Relaxed point defects in Nb6S7As (P-6)

Each is one defect in a periodic cell, named by the atoms that it adds and removes. Nearby atoms may have rearranged, and its site needn't be the most stable one. Unless it was free, the lattice is the bulk crystal's, which may come from another functional.

One interstitial He atom (As4HeNb24S28), relaxed in r2SCAN with the lattice free:
57
Lattice="4.8092 8.3298 0 4.8092 -8.3298 0 0 0 -13.8807" pbc="T T T"
As 4.744 2.76 -12.15
S 3.655 -5.484 -12.15
Nb 5.967 -4.26 -12.149
Nb 2.861 -3.119 -12.149
S 7.618 -2.39 -12.15
Nb 5.402 -1 -12.149
S 2.958 -0.505 -12.15
S 4.744 -2.793 -10.415
S 6.444 0.423 -10.415
Nb 4.018 0.901 -10.415
S 1.87 2.457 -10.415
Nb 6.717 3.061 -10.415
Nb 3.496 4.319 -10.415
S 5.918 5.401 -10.415
S 3.654 -5.483 -8.68
Nb 5.967 -4.261 -8.681
Nb 2.86 -3.118 -8.681
S 7.618 -2.391 -8.68
Nb 5.404 -0.999 -8.681
S 2.959 -0.504 -8.68
As 4.744 2.76 -8.68
S 4.744 -2.793 -6.945
S 6.444 0.422 -6.945
Nb 4.018 0.901 -6.945
S 1.869 2.457 -6.945
Nb 6.717 3.062 -6.945
Nb 3.496 4.318 -6.945
S 5.918 5.402 -6.945
S 3.654 -5.483 -5.21
Nb 5.967 -4.261 -5.209
Nb 2.86 -3.118 -5.209
S 7.618 -2.391 -5.21
Nb 5.404 -0.999 -5.209
S 2.959 -0.504 -5.21
As 4.744 2.76 -5.21
S 4.744 -2.793 -3.476
S 6.444 0.423 -3.475
Nb 4.018 0.901 -3.475
S 1.87 2.457 -3.475
Nb 6.717 3.061 -3.475
Nb 3.496 4.319 -3.475
S 5.918 5.401 -3.475
S 3.655 -5.484 -1.74
Nb 5.967 -4.26 -1.742
Nb 2.861 -3.119 -1.742
S 7.618 -2.39 -1.74
Nb 5.402 -1 -1.742
S 2.958 -0.505 -1.74
As 4.744 2.76 -1.74
S 4.744 -2.793 -0.005
He 9.553 -0.016 -0.005
S 6.437 0.423 -0.005
Nb 4.015 0.902 -0.005
S 1.873 2.462 -0.005
Nb 6.718 3.059 -0.005
Nb 3.498 4.321 -0.005
S 5.921 5.395 -0.005
